Relaxed structures from a DFT study of these cases:
- HfCl4 adsorbed on a full inhibitor layer of butylamine (bound by BuNH2 → C4H11N*; 1.7 per nm²) on amorphous Si3N4 with 4.3 NH2 and 4.3 NH per nm²
- the reaction [C4H11N]* + HfCl4 → [C4H11N]·HfCl4* at a full inhibitor layer of butylamine (bound by BuNH2 → C4H11N*; 1.7 per nm²) on amorphous Si3N4 with 4.3 NH2 and 4.3 NH per nm²
- the reaction N-H* + HfCl4 → N-HfCl3* + HCl at a full inhibitor layer of butylamine (bound by BuNH2 → C4H11N*; 1.7 per nm²) on amorphous Si3N4 with 4.3 NH2 and 4.3 NH per nm²
- HfCl4 adsorbed on a full inhibitor layer of butylamine (bound by BuNH2 → C4H11N*; 1.7 per nm²), less one molecule per cell, on amorphous Si3N4 with 4.3 NH2 and 4.3 NH per nm²
- the reaction N-H* + HfCl4 → N-HfCl3* + HCl at a full inhibitor layer of butylamine (bound by BuNH2 → C4H11N*; 1.7 per nm²), less one molecule per cell, on amorphous Si3N4 with 4.3 NH2 and 4.3 NH per nm²
- the reaction [C4H11N]* + HfCl4 → [C4H11N]·HfCl4 at a full inhibitor layer of butylamine (bound by BuNH2 → C4H11N*; 1.7 per nm²), less one molecule per cell, on amorphous Si3N4 with 4.3 NH2 and 4.3 NH per nm²

They can include metastable forms and reference structures, such as a clean host or a free molecule. Learned potentials proposed many of the starting structures, and made any amorphous part.

A slab (C8H50N48Si31), relaxed in r2SCAN+rVV10 with the first 39 atoms held:
137
Lattice="10.7284 0 0 0.5929 10.8538 0 0 0 27.5" pbc="T T F"
H 2.188 4.547 6
H 5.754 2.33 6.18
H 10.494 4.261 6.169
H 3.997 7.335 6.398
H 6.981 8.052 6.417
H 3.483 2.948 6.589
H 6.258 10.457 6.727
H 5.228 4.859 6.786
Si 1.007 4.577 6.898
H 1.956 8.568 7.009
H 10.335 1.802 7.178
N 3.734 6.919 7.282
Si 5.192 1.868 7.478
N 3.711 2.662 7.536
N 8.811 6.255 7.483
H 2.967 10.382 7.474
N 5.474 0.144 7.553
H 8.732 0.884 7.605
H 11.187 8.916 7.608
N 0.959 6.191 7.706
Si 7.428 7.49 7.714
N 8.138 0.096 7.828
Si 4.791 5.75 7.882
Si 2.231 7.385 7.867
N 10.335 8.554 8.019
N 1.193 3.546 8.275
Si 10.277 6.88 8.401
N 3.258 10.443 8.433
Si 10.619 2.415 8.501
N 6.178 6.616 8.522
Si 6.697 0.455 8.707
N 6.376 2.136 8.839
Si 2.889 3.427 8.774
Si 9.291 9.658 8.783
Si 8.696 4.95 8.914
N 7.897 8.588 8.904
N 9.094 3.269 8.985
N 3.942 4.813 9.137
N 2.371 7.853 9.543
Si 2.174 0.778 9.61
N 0.46 1.071 9.586
Si 3.492 9.254 9.627
Si 7.561 2.974 9.775
N 9.808 5.956 9.774
N 7.283 4.701 9.938
N 3.031 2.233 10.007
N 5.022 8.678 10.039
Si 6.713 8.976 10.101
Si 6.462 6.213 10.209
N 7.033 10.661 10.279
N 9.599 10.367 10.452
Si 3.939 5.064 10.847
N 3.241 10.513 10.817
Si 10.543 0.052 11.021
Si 1.945 7.061 11.13
N 8.121 2.117 11.173
N 5.052 6.26 11.223
N 7.086 7.624 11.154
Si 7.713 0.371 11.322
N 2.321 5.315 11.316
Si 10.032 5.654 11.416
Si 4.718 7.916 11.617
Si 3.601 2.391 11.65
H 5.564 3.651 11.712
N 4.56 3.761 11.732
N 10.561 4.02 11.701
N 11.085 6.948 11.827
N 0.916 9.523 11.92
Si 9.546 2.638 12.137
N 3.056 7.928 12.166
N 10.553 1.24 12.313
Si 4.137 10.593 12.266
N 4.509 1.128 12.354
Si 1.427 4.198 12.368
N 8.67 5.801 12.424
N 2.194 2.661 12.62
Si 7.844 7.257 12.655
Si 10.609 8.386 12.684
N 5.167 9.244 12.682
H 6.144 9.544 12.704
N 7.2 0.185 12.922
H 8.434 5.002 13.001
N 8.961 8.459 13.081
Si 2.176 9.114 13.218
H 8.583 9.409 13.246
Si 1.277 1.337 13.32
Si 5.922 1.139 13.358
N 2.856 10.729 13.438
N 8.97 3.108 13.72
H 5.967 6.35 13.697
H 5.374 3.356 13.815
H 7.026 3.156 13.9
N 6.692 7.018 13.94
N 6.12 2.705 14.028
N 1.226 4.781 14.005
H 0.927 5.747 14.081
N 0.843 8.52 14.121
H 9.675 3.653 14.209
H 8.735 2.305 14.294
H 4.358 8.77 14.332
H 3.157 6.517 14.512
H 2.04 4.639 14.59
H 4.201 0.104 14.779
H 7.13 6.697 14.797
N 3.463 8.55 14.796
H 0.885 7.858 14.877
H 6.561 9.263 14.922
N 5.181 0.351 14.97
N 0.972 1.763 14.964
H 0.692 2.723 15.118
H 7.836 0.023 15.269
C 3.518 7.168 15.312
H 0.373 1.138 15.488
H 4.564 6.901 15.5
H 3.312 9.222 15.541
H 5.149 1.158 15.594
C 6.487 10.08 15.642
H 8.659 8.511 15.978
C 7.865 10.492 16.125
H 10.619 9.948 16.242
H 1.67 7.179 16.462
H 5.871 9.734 16.48
C 2.734 6.954 16.598
C 8.618 9.311 16.727
H 2.784 5.887 16.842
H 7.189 0.447 16.864
C 10.039 9.683 17.129
H 3.156 8.83 17.592
H 10.548 8.846 17.613
H 8.068 8.919 17.591
C 3.26 7.756 17.786
H 10.049 10.527 17.825
H 4.334 7.565 17.896
H 1.466 7.621 18.993
C 2.536 7.417 19.081
H 2.651 6.359 19.328
H 2.918 8.002 19.92

A slab (C8H50N48Si31), relaxed in r2SCAN+rVV10 with the first 39 atoms held:
137
Lattice="10.7284 0 0 0.5929 10.8538 0 0 0 27.5" pbc="T T F"
H 2.188 4.547 6
H 5.754 2.33 6.18
H 10.494 4.261 6.169
H 3.997 7.335 6.398
H 6.981 8.052 6.417
H 3.483 2.948 6.589
H 6.258 10.457 6.727
H 5.228 4.859 6.786
Si 1.007 4.577 6.898
H 1.956 8.568 7.009
H 10.335 1.802 7.178
N 3.734 6.919 7.282
Si 5.192 1.868 7.478
N 3.711 2.662 7.536
N 8.811 6.255 7.483
H 2.967 10.382 7.474
N 5.474 0.144 7.553
H 8.732 0.884 7.605
H 11.187 8.916 7.608
N 0.959 6.191 7.706
Si 7.428 7.49 7.714
N 8.138 0.096 7.828
Si 4.791 5.75 7.882
Si 2.231 7.385 7.867
N 10.335 8.554 8.019
N 1.193 3.546 8.275
Si 10.277 6.88 8.401
N 3.258 10.443 8.433
Si 10.619 2.415 8.501
N 6.178 6.616 8.522
Si 6.697 0.455 8.707
N 6.376 2.136 8.839
Si 2.889 3.427 8.774
Si 9.291 9.658 8.783
Si 8.696 4.95 8.914
N 7.897 8.588 8.904
N 9.094 3.269 8.985
N 3.942 4.813 9.137
N 2.371 7.853 9.543
Si 2.175 0.778 9.609
N 0.461 1.071 9.586
Si 3.493 9.254 9.627
Si 7.559 2.975 9.775
N 9.809 5.956 9.773
N 7.283 4.701 9.937
N 3.031 2.233 10.008
N 5.022 8.676 10.04
Si 6.713 8.975 10.101
Si 6.464 6.214 10.21
N 7.032 10.66 10.279
N 9.599 10.366 10.452
Si 3.939 5.066 10.848
N 3.243 10.513 10.817
Si 10.542 0.052 11.023
Si 1.945 7.061 11.131
N 8.12 2.116 11.172
N 5.053 6.262 11.224
N 7.09 7.622 11.152
Si 7.712 0.37 11.321
N 2.32 5.315 11.315
Si 10.033 5.653 11.415
Si 4.716 7.916 11.62
Si 3.602 2.39 11.651
H 5.562 3.661 11.734
N 4.557 3.762 11.732
N 10.562 4.019 11.694
N 11.085 6.948 11.828
N 0.913 9.523 11.925
Si 9.545 2.64 12.135
N 3.054 7.93 12.166
N 10.551 1.241 12.311
Si 4.137 10.594 12.266
N 4.509 1.128 12.356
Si 1.426 4.196 12.366
N 8.67 5.797 12.42
N 2.193 2.66 12.619
Si 7.845 7.253 12.654
Si 10.608 8.384 12.688
N 5.167 9.245 12.682
H 6.144 9.546 12.701
N 7.202 0.184 12.921
H 8.44 4.999 13
N 8.959 8.455 13.084
Si 2.174 9.118 13.22
H 8.584 9.406 13.247
Si 1.276 1.337 13.319
Si 5.925 1.14 13.357
N 2.855 10.731 13.436
N 8.971 3.115 13.716
H 5.983 6.318 13.691
H 5.367 3.349 13.843
H 7.022 3.165 13.896
N 6.691 7.005 13.934
N 6.125 2.703 14.03
N 1.21 4.767 14.002
H 0.902 5.729 14.088
N 0.843 8.52 14.126
H 9.68 3.657 14.202
H 8.729 2.316 14.293
H 4.366 8.755 14.342
H 2.014 4.616 14.598
H 2.966 6.553 14.554
H 4.206 0.103 14.779
H 7.132 6.702 14.796
N 3.462 8.554 14.794
H 0.882 7.857 14.882
H 6.574 9.263 14.898
N 5.186 0.348 14.968
N 0.971 1.753 14.964
H 0.669 2.705 15.128
H 7.851 0.008 15.287
C 3.452 7.171 15.311
H 4.483 6.815 15.404
H 0.396 1.109 15.49
H 3.314 9.229 15.538
H 5.158 1.148 15.6
C 6.493 10.069 15.629
H 8.657 8.494 15.99
C 7.865 10.476 16.132
H 10.617 9.92 16.334
H 5.873 9.708 16.458
H 1.783 7.541 16.635
C 2.765 7.052 16.663
C 8.597 9.287 16.744
H 7.18 0.427 16.873
H 2.572 5.993 16.867
C 10.005 9.648 17.197
H 3.819 8.689 17.607
H 8.016 8.89 17.586
H 10.49 8.804 17.693
C 3.581 7.638 17.813
H 4.543 7.115 17.864
H 9.995 10.486 17.9
H 1.932 8.115 19.134
C 2.862 7.542 19.151
H 2.607 6.505 19.384
H 3.476 7.927 19.966

A slab (C8Cl4H50HfN48Si31), relaxed in r2SCAN+rVV10 with the first 39 atoms held:
142
Lattice="10.7284 0 0 0.5929 10.8538 0 0 0 27.5" pbc="T T F"
H 2.188 4.547 6
H 5.754 2.33 6.18
H 10.494 4.261 6.169
H 3.997 7.335 6.398
H 6.981 8.052 6.417
H 3.483 2.948 6.589
H 6.258 10.457 6.727
H 5.228 4.859 6.786
Si 1.007 4.577 6.898
H 1.956 8.568 7.009
H 10.335 1.802 7.178
N 3.734 6.919 7.282
Si 5.192 1.868 7.478
N 3.711 2.662 7.536
N 8.811 6.255 7.483
H 2.967 10.382 7.474
N 5.474 0.144 7.553
H 8.732 0.884 7.605
H 11.187 8.916 7.608
N 0.959 6.191 7.706
Si 7.428 7.49 7.714
N 8.138 0.096 7.828
Si 4.791 5.75 7.882
Si 2.231 7.385 7.867
N 10.335 8.554 8.019
N 1.193 3.546 8.275
Si 10.277 6.88 8.401
N 3.258 10.443 8.433
Si 10.619 2.415 8.501
N 6.178 6.616 8.522
Si 6.697 0.455 8.707
N 6.376 2.136 8.839
Si 2.889 3.427 8.774
Si 9.291 9.658 8.783
Si 8.696 4.95 8.914
N 7.897 8.588 8.904
N 9.094 3.269 8.985
N 3.942 4.813 9.137
N 2.371 7.853 9.543
Si 2.193 0.78 9.613
N 0.479 1.079 9.593
Si 3.496 9.254 9.636
Si 7.543 2.988 9.779
N 9.807 5.958 9.771
N 7.289 4.707 9.934
N 3.045 2.241 10.007
N 5.022 8.669 10.05
Si 6.711 8.965 10.106
Si 6.457 6.206 10.219
N 7.047 10.653 10.282
N 9.629 10.37 10.434
Si 3.944 5.062 10.839
N 3.279 10.529 10.824
Si 10.571 0.055 11.014
Si 1.947 7.074 11.138
N 8.108 2.116 11.173
N 7.079 7.616 11.157
Si 7.755 0.351 11.286
N 2.328 5.325 11.33
N 5.051 6.252 11.251
Si 10.023 5.667 11.415
Si 3.605 2.412 11.637
N 4.648 3.715 11.6
Si 4.724 7.915 11.643
N 10.547 4.023 11.689
N 11.08 6.963 11.811
N 0.947 9.533 11.901
Si 9.535 2.654 12.144
N 3.058 7.942 12.172
N 10.552 1.251 12.316
Si 4.158 10.586 12.293
N 4.514 1.146 12.374
H 5.16 3.954 12.437
Si 1.412 4.214 12.371
N 8.665 5.812 12.431
N 2.208 2.677 12.618
Si 7.842 7.273 12.666
Si 10.62 8.409 12.663
N 5.167 9.245 12.703
H 6.14 9.511 12.835
N 7.252 0.226 12.908
H 8.414 5.016 13.005
N 8.968 8.482 13.023
Si 6.041 1.295 13.076
Si 1.293 1.341 13.272
Si 2.188 9.114 13.262
H 8.617 9.399 13.319
N 2.86 10.757 13.441
N 8.93 3.074 13.73
H 5.981 6.429 13.858
N 1.112 4.742 13.993
N 6.72 7.111 13.969
H 0.631 5.627 14.105
N 0.811 8.559 14.106
N 6.043 2.55 14.179
H 8.72 2.245 14.278
H 9.577 3.655 14.256
H 6.909 3.02 14.416
H 5.205 3.042 14.467
H 2.867 6.568 14.455
H 4.314 8.764 14.521
H 1.89 4.695 14.641
N 3.361 8.556 14.833
N 0.934 1.836 14.945
H 0.641 2.82 14.897
H 7.121 7.03 14.894
H 0.775 7.988 14.933
H 3.552 0.276 15.202
H 0.134 1.309 15.295
C 3.268 7.141 15.293
H 6.41 9.683 15.259
H 4.277 6.766 15.488
H 8.761 8.481 15.626
H 3.116 9.18 15.601
H 4.609 1.404 15.722
Cl 3.514 3.73 15.96
H 6.628 0.159 16.078
N 3.936 0.713 16.051
C 6.587 10.133 16.246
H 1.934 6.001 16.542
C 2.425 6.978 16.557
H 1.625 7.727 16.58
C 8.748 8.857 16.652
H 9.35 9.77 16.66
C 5.278 10.579 16.876
Hf 2.175 1.935 16.997
C 7.33 9.139 17.135
H 4.62 9.732 17.07
H 6.753 8.208 17.193
H 9.248 8.129 17.294
Cl 1.811 10.601 17.291
Cl 0.343 3.341 17.584
H 4.879 0.194 17.842
H 4.01 6.334 17.849
C 3.221 7.095 17.852
H 3.721 8.069 17.895
H 7.366 9.532 18.157
Cl 3.304 2.046 19.051
H 1.85 5.946 19.07
C 2.336 6.925 19.078
H 1.556 7.69 19.101
H 2.911 7.007 20.001

A slab (C4H39N47Si31), relaxed in r2SCAN+rVV10 with the first 39 atoms held:
121
Lattice="10.7284 0 0 0.5929 10.8538 0 0 0 27.5" pbc="T T F"
H 2.188 4.547 6
H 5.754 2.33 6.18
H 10.494 4.261 6.169
H 3.997 7.335 6.398
H 6.981 8.052 6.417
H 3.483 2.948 6.589
H 6.258 10.457 6.727
H 5.228 4.859 6.786
Si 1.007 4.577 6.898
H 1.956 8.568 7.009
H 10.335 1.802 7.178
N 3.734 6.919 7.282
Si 5.192 1.868 7.478
N 3.711 2.662 7.536
N 8.811 6.255 7.483
H 2.967 10.382 7.474
N 5.474 0.144 7.553
H 8.732 0.884 7.605
H 11.187 8.916 7.608
N 0.959 6.191 7.706
Si 7.428 7.49 7.714
N 8.138 0.096 7.828
Si 4.791 5.75 7.882
Si 2.231 7.385 7.867
N 10.335 8.554 8.019
N 1.193 3.546 8.275
Si 10.277 6.88 8.401
N 3.258 10.443 8.433
Si 10.619 2.415 8.501
N 6.178 6.616 8.522
Si 6.697 0.455 8.707
N 6.376 2.136 8.839
Si 2.889 3.427 8.774
Si 9.291 9.658 8.783
Si 8.696 4.95 8.914
N 7.897 8.588 8.904
N 9.094 3.269 8.985
N 3.942 4.813 9.137
N 2.371 7.853 9.543
Si 2.187 0.778 9.613
N 0.474 1.073 9.585
Si 3.499 9.254 9.633
Si 7.542 2.988 9.779
N 9.811 5.956 9.775
N 7.288 4.707 9.931
N 3.035 2.242 10.011
N 5.023 8.665 10.048
Si 6.712 8.966 10.105
Si 6.463 6.209 10.219
N 7.043 10.654 10.281
N 9.623 10.368 10.437
Si 3.948 5.064 10.838
N 3.272 10.522 10.819
Si 10.563 0.06 11.019
Si 1.946 7.07 11.136
N 8.103 2.117 11.172
N 7.094 7.619 11.153
Si 7.75 0.355 11.287
N 2.328 5.325 11.32
N 5.057 6.253 11.254
Si 10.022 5.662 11.421
Si 3.59 2.412 11.644
N 4.636 3.715 11.607
Si 4.72 7.917 11.641
N 10.552 4.03 11.721
N 11.082 6.952 11.831
N 0.923 9.528 11.914
Si 9.531 2.649 12.144
N 3.054 7.938 12.176
N 10.548 1.256 12.303
Si 4.137 10.595 12.297
N 4.506 1.144 12.361
H 5.189 3.939 12.421
Si 1.426 4.216 12.377
N 8.65 5.804 12.419
N 2.201 2.68 12.635
Si 7.844 7.27 12.662
Si 10.618 8.395 12.683
N 5.162 9.253 12.692
H 6.135 9.522 12.818
N 7.244 0.223 12.911
H 8.436 5.021 13.025
Si 6.012 1.262 13.102
N 8.969 8.469 13.065
Si 2.179 9.133 13.236
Si 1.268 1.352 13.324
H 8.618 9.395 13.333
N 2.835 10.756 13.419
N 8.901 3.07 13.727
H 6.048 6.338 13.876
N 1.22 4.794 14.011
N 6.712 7.095 13.958
H 0.923 5.758 14.099
N 0.838 8.538 14.123
H 8.717 2.213 14.244
N 5.986 2.48 14.249
H 9.6 3.594 14.246
H 4.362 8.823 14.362
H 5.122 2.908 14.54
H 6.831 2.976 14.503
H 2.012 4.628 14.618
H 2.992 6.611 14.616
N 3.452 8.627 14.806
H 7.106 7.117 14.887
H 0.86 7.894 14.895
N 0.939 1.776 14.957
H 0.633 2.723 15.133
C 3.446 7.262 15.367
H 0.4 1.116 15.501
H 4.48 6.926 15.503
H 3.313 9.332 15.523
H 1.716 7.585 16.626
C 2.724 7.161 16.702
H 2.591 6.101 16.943
H 3.618 8.901 17.626
H 4.46 7.401 17.944
C 3.461 7.841 17.852
H 1.729 8.184 19.11
C 2.714 7.716 19.173
H 2.565 6.667 19.439
H 3.258 8.193 19.989

A molecule (C4Cl4H11HfN), relaxed in r2SCAN+rVV10:
21
C4Cl4H11HfN
C 2.511 -2.131 1.362
C 1.081 -1.653 1.154
C 0.999 -0.444 0.229
C -0.43 0.029 0.027
N -0.536 1.209 -0.866
H 2.97 -2.419 0.414
H 3.127 -1.345 1.803
H 2.549 -2.995 2.026
H 0.475 -2.465 0.739
H 0.631 -1.398 2.119
H 1.441 -0.697 -0.743
H 1.6 0.374 0.643
H -1.043 -0.762 -0.41
H -0.885 0.305 0.98
H -0.104 0.985 -1.761
H 0.03 1.963 -0.483
Hf -2.655 2.168 -1.378
Cl -2.725 2.489 0.939
Cl -3.063 0.038 -2.26
Cl -4.708 3.152 -1.915
Cl -1.268 3.596 -2.618

A slab (C4Cl4H39HfN47Si31), relaxed in r2SCAN+rVV10 with the first 39 atoms held:
126
Lattice="10.7284 0 0 0.5929 10.8538 0 0 0 25" pbc="T T F"
H 2.188 4.547 6
H 5.754 2.33 6.18
H 10.494 4.261 6.169
H 3.997 7.335 6.398
H 6.981 8.052 6.418
H 3.483 2.948 6.589
H 6.258 10.457 6.727
H 5.228 4.859 6.786
Si 1.007 4.577 6.898
H 1.956 8.568 7.009
H 10.335 1.802 7.179
N 3.734 6.919 7.282
Si 5.192 1.868 7.478
N 3.711 2.662 7.536
N 8.811 6.255 7.483
H 2.967 10.382 7.474
N 5.474 0.144 7.553
H 8.732 0.884 7.606
H 11.187 8.916 7.608
N 0.959 6.191 7.706
Si 7.428 7.49 7.714
N 8.138 0.096 7.828
Si 4.791 5.75 7.882
Si 2.231 7.385 7.867
N 10.335 8.554 8.019
N 1.193 3.546 8.275
Si 10.277 6.88 8.401
N 3.258 10.443 8.433
Si 10.619 2.415 8.501
N 6.178 6.616 8.522
Si 6.697 0.455 8.707
N 6.376 2.136 8.839
Si 2.889 3.427 8.774
Si 9.291 9.658 8.783
Si 8.696 4.95 8.914
N 7.897 8.588 8.904
N 9.094 3.269 8.985
N 3.942 4.813 9.137
N 2.371 7.853 9.543
Si 2.183 0.771 9.616
N 0.461 1.057 9.571
Si 3.507 9.245 9.624
Si 7.543 2.989 9.789
N 9.805 5.957 9.778
N 7.282 4.706 9.913
N 3.027 2.229 10.005
N 5.037 8.667 10.057
Si 6.724 8.974 10.109
Si 6.488 6.215 10.228
N 7.01 10.671 10.285
N 9.573 10.384 10.44
Si 3.977 5.053 10.848
N 3.27 10.503 10.823
Si 10.519 0.081 10.982
Si 1.949 7.028 11.129
N 8.127 2.118 11.184
N 7.163 7.646 11.161
Si 7.708 0.397 11.265
N 2.351 5.311 11.322
N 5.08 6.264 11.252
Si 10.009 5.641 11.424
Si 3.614 2.392 11.638
N 4.643 3.7 11.591
Si 4.709 7.91 11.635
N 10.574 4.029 11.732
N 11.082 6.927 11.831
N 0.841 9.507 11.831
N 3.051 7.959 12.145
Si 9.571 2.64 12.163
N 10.567 1.226 12.292
Si 4.175 10.574 12.285
N 4.52 1.124 12.365
H 5.294 3.807 12.364
Si 1.452 4.206 12.408
N 8.572 5.738 12.367
N 2.214 2.65 12.626
Si 7.907 7.274 12.66
Si 10.638 8.336 12.745
N 5.188 9.212 12.719
H 6.161 9.523 12.687
N 7.103 0.198 12.884
Si 2.105 9.222 12.975
H 8.587 5.126 13.177
Si 1.287 1.335 13.335
N 9.055 8.352 13.325
Si 5.839 1.22 13.443
N 2.868 10.702 13.415
H 8.368 10.793 13.611
N 9.02 2.999 13.765
H 7.244 3.068 13.822
N 6.249 2.794 13.886
N 1.268 4.749 14.029
N 6.888 7.232 14.096
H 6.057 7.818 14.106
N 1.016 8.534 14.069
H 0.79 5.614 14.24
H 9.586 3.682 14.259
H 8.944 2.18 14.362
H 6.658 6.326 14.485
H 5.786 3.27 14.644
H 2.044 4.62 14.663
H 4.192 0.108 14.862
H 1.168 7.981 14.897
N 5.161 0.413 15.024
N 0.954 1.703 14.962
H 0.679 2.652 15.175
H 3.983 2.711 15.206
H 6.274 10.408 15.25
Hf 8.692 8.201 15.449
H 0.414 1.035 15.498
Cl 9.033 10.688 15.625
Cl 8.928 5.753 15.67
H 3.689 5.142 15.943
C 4.131 2.354 16.234
C 5.19 1.262 16.269
H 6.196 1.673 16.335
H 3.157 1.945 16.515
Cl 6.708 8.588 16.779
H 5.538 3.833 16.936
C 3.58 4.724 16.95
H 5.05 0.59 17.117
C 4.503 3.528 17.137
H 2.532 4.449 17.094
Cl 10.473 8.146 17.055
H 3.813 5.523 17.655
H 4.488 3.202 18.181

A slab (C4Cl4H39HfN47Si31), relaxed in r2SCAN+rVV10 with the first 39 atoms held:
126
Lattice="10.7284 0 0 0.5929 10.8538 0 0 0 25" pbc="T T F"
H 2.188 4.547 6
H 5.754 2.33 6.18
H 10.494 4.261 6.169
H 3.997 7.335 6.398
H 6.981 8.052 6.418
H 3.483 2.948 6.589
H 6.258 10.457 6.727
H 5.228 4.859 6.786
Si 1.007 4.577 6.898
H 1.956 8.568 7.009
H 10.335 1.802 7.179
N 3.734 6.919 7.282
Si 5.192 1.868 7.478
N 3.711 2.662 7.536
N 8.811 6.255 7.483
H 2.967 10.382 7.474
N 5.474 0.144 7.553
H 8.732 0.884 7.606
H 11.187 8.916 7.608
N 0.959 6.191 7.706
Si 7.428 7.49 7.714
N 8.138 0.096 7.828
Si 4.791 5.75 7.882
Si 2.231 7.385 7.867
N 10.335 8.554 8.019
N 1.193 3.546 8.275
Si 10.277 6.88 8.401
N 3.258 10.443 8.433
Si 10.619 2.415 8.501
N 6.178 6.616 8.522
Si 6.697 0.455 8.707
N 6.376 2.136 8.839
Si 2.889 3.427 8.774
Si 9.291 9.658 8.783
Si 8.696 4.95 8.914
N 7.897 8.588 8.904
N 9.094 3.269 8.985
N 3.942 4.813 9.137
N 2.371 7.853 9.543
Si 2.183 0.771 9.617
N 0.461 1.06 9.582
Si 3.506 9.246 9.626
Si 7.541 2.992 9.783
N 9.814 5.945 9.78
N 7.28 4.707 9.91
N 3.027 2.228 10.004
N 5.037 8.671 10.065
Si 6.725 8.973 10.11
Si 6.487 6.216 10.229
N 7.011 10.672 10.286
N 9.572 10.383 10.434
Si 3.971 5.056 10.847
N 3.268 10.503 10.824
Si 10.512 0.081 10.984
Si 1.942 7.035 11.123
N 8.12 2.122 11.172
N 7.164 7.647 11.164
Si 7.715 0.404 11.255
N 2.342 5.319 11.306
N 5.079 6.264 11.252
Si 10.019 5.634 11.435
Si 3.609 2.387 11.64
N 4.629 3.701 11.593
Si 4.703 7.907 11.639
N 10.585 4.023 11.775
N 11.077 6.937 11.824
N 0.834 9.508 11.833
N 3.045 7.963 12.145
Si 9.548 2.652 12.168
N 10.528 1.221 12.305
Si 4.165 10.575 12.291
N 4.518 1.118 12.367
H 5.272 3.819 12.368
Si 1.489 4.223 12.43
N 8.574 5.735 12.364
N 2.203 2.628 12.623
Si 7.907 7.266 12.663
Si 10.629 8.337 12.749
N 5.184 9.209 12.73
H 6.157 9.516 12.668
N 7.131 0.223 12.879
Si 2.098 9.225 12.979
H 8.578 5.103 13.159
Si 1.252 1.331 13.306
N 9.046 8.35 13.336
Si 5.846 1.215 13.427
N 2.854 10.71 13.41
H 8.378 10.779 13.604
N 8.927 3.009 13.747
N 6.154 2.791 13.934
H 7.118 3.151 13.929
N 1.585 4.927 13.985
H 1.339 5.901 14.093
N 6.889 7.203 14.101
H 6.055 7.782 14.12
N 1.012 8.529 14.069
H 8.75 2.167 14.289
H 9.565 3.564 14.307
H 5.532 3.293 14.549
H 6.658 6.29 14.474
H 5.425 10.287 14.703
H 1.227 4.386 14.761
N 0.742 1.81 14.871
H 1.132 8.041 14.941
N 5.274 0.321 14.967
H 3.818 1.83 15.173
H 10.732 1.248 15.283
H 6.102 0.057 15.521
Hf 8.691 8.161 15.464
H 1.471 1.934 15.561
Cl 8.959 5.733 15.673
Cl 9.023 10.684 15.654
C 4.334 1.121 15.829
H 3.579 0.439 16.222
H 6 2.27 16.552
H 3.911 3.637 16.755
Cl 6.738 8.525 16.823
C 5.073 1.84 16.944
Cl 10.49 8.146 17.053
C 4.216 2.945 17.552
H 5.368 1.115 17.71
H 3.29 2.517 17.951
H 5.869 4.157 18.259
C 4.948 3.713 18.643
H 4.331 4.519 19.041
H 5.218 3.055 19.471

A slab (C4Cl4H39HfN47Si31), relaxed in r2SCAN+rVV10 with the first 39 atoms held:
126
Lattice="10.7284 0 0 0.5929 10.8538 0 0 0 25" pbc="T T F"
H 2.188 4.547 6
H 5.754 2.33 6.18
H 10.494 4.261 6.169
H 3.997 7.335 6.398
H 6.981 8.052 6.418
H 3.483 2.948 6.589
H 6.258 10.457 6.727
H 5.228 4.859 6.786
Si 1.007 4.577 6.898
H 1.956 8.568 7.009
H 10.335 1.802 7.179
N 3.734 6.919 7.282
Si 5.192 1.868 7.478
N 3.711 2.662 7.536
N 8.811 6.255 7.483
H 2.967 10.382 7.474
N 5.474 0.144 7.553
H 8.732 0.884 7.606
H 11.187 8.916 7.608
N 0.959 6.191 7.706
Si 7.428 7.49 7.714
N 8.138 0.096 7.828
Si 4.791 5.75 7.882
Si 2.231 7.385 7.867
N 10.335 8.554 8.019
N 1.193 3.546 8.275
Si 10.277 6.88 8.401
N 3.258 10.443 8.433
Si 10.619 2.415 8.501
N 6.178 6.616 8.522
Si 6.697 0.455 8.707
N 6.376 2.136 8.839
Si 2.889 3.427 8.774
Si 9.291 9.658 8.783
Si 8.696 4.95 8.914
N 7.897 8.588 8.904
N 9.094 3.269 8.985
N 3.942 4.813 9.137
N 2.371 7.853 9.543
Si 2.184 0.771 9.617
N 0.461 1.059 9.581
Si 3.507 9.245 9.626
Si 7.541 2.992 9.783
N 9.814 5.945 9.78
N 7.28 4.707 9.909
N 3.029 2.228 10.004
N 5.037 8.671 10.065
Si 6.725 8.973 10.111
Si 6.488 6.215 10.229
N 7.012 10.671 10.286
N 9.573 10.382 10.435
Si 3.971 5.056 10.847
N 3.267 10.502 10.823
Si 10.513 0.08 10.984
Si 1.941 7.036 11.123
N 8.119 2.122 11.173
N 7.164 7.646 11.165
Si 7.715 0.404 11.255
N 2.343 5.32 11.306
N 5.079 6.264 11.251
Si 10.019 5.634 11.435
Si 3.611 2.388 11.641
N 4.633 3.702 11.595
Si 4.702 7.906 11.639
N 10.585 4.023 11.773
N 11.076 6.939 11.824
N 0.834 9.508 11.835
N 3.045 7.963 12.145
Si 9.548 2.652 12.168
N 10.529 1.221 12.304
Si 4.166 10.575 12.29
N 4.52 1.117 12.365
H 5.258 3.829 12.384
Si 1.489 4.223 12.427
N 8.573 5.732 12.365
N 2.205 2.629 12.624
Si 7.907 7.263 12.663
N 5.184 9.208 12.729
H 6.158 9.515 12.668
Si 10.629 8.336 12.752
N 7.13 0.22 12.879
Si 2.098 9.226 12.98
H 8.575 5.097 13.158
Si 1.253 1.332 13.306
N 9.046 8.345 13.341
Si 5.845 1.211 13.432
N 2.856 10.711 13.411
H 8.38 10.777 13.603
N 8.929 3.012 13.745
H 7.112 3.147 13.934
N 6.152 2.78 13.959
N 1.579 4.934 13.98
H 1.364 5.917 14.076
N 6.886 7.203 14.101
H 6.053 7.783 14.117
N 1.015 8.526 14.069
H 8.742 2.174 14.289
H 9.567 3.567 14.306
H 6.652 6.291 14.474
H 5.55 3.26 14.611
H 5.409 10.277 14.687
H 1.196 4.413 14.758
N 0.745 1.812 14.872
N 5.265 0.304 14.961
H 1.125 8.057 14.953
H 3.85 1.845 15.208
H 10.731 1.255 15.283
H 6.094 0.028 15.51
Hf 8.678 8.156 15.466
H 1.476 1.928 15.562
Cl 8.941 5.725 15.684
Cl 9.011 10.675 15.66
C 4.335 1.096 15.841
H 3.669 3.954 15.876
H 3.556 0.421 16.196
H 6.031 2.147 16.644
H 5.17 4.512 16.643
C 4.172 4.107 16.836
Cl 6.723 8.521 16.824
C 5.084 1.729 17.001
Cl 10.483 8.133 17.051
H 3.608 4.879 17.361
H 5.34 0.944 17.718
C 4.267 2.833 17.672
H 3.263 2.458 17.906
H 4.729 3.07 18.633
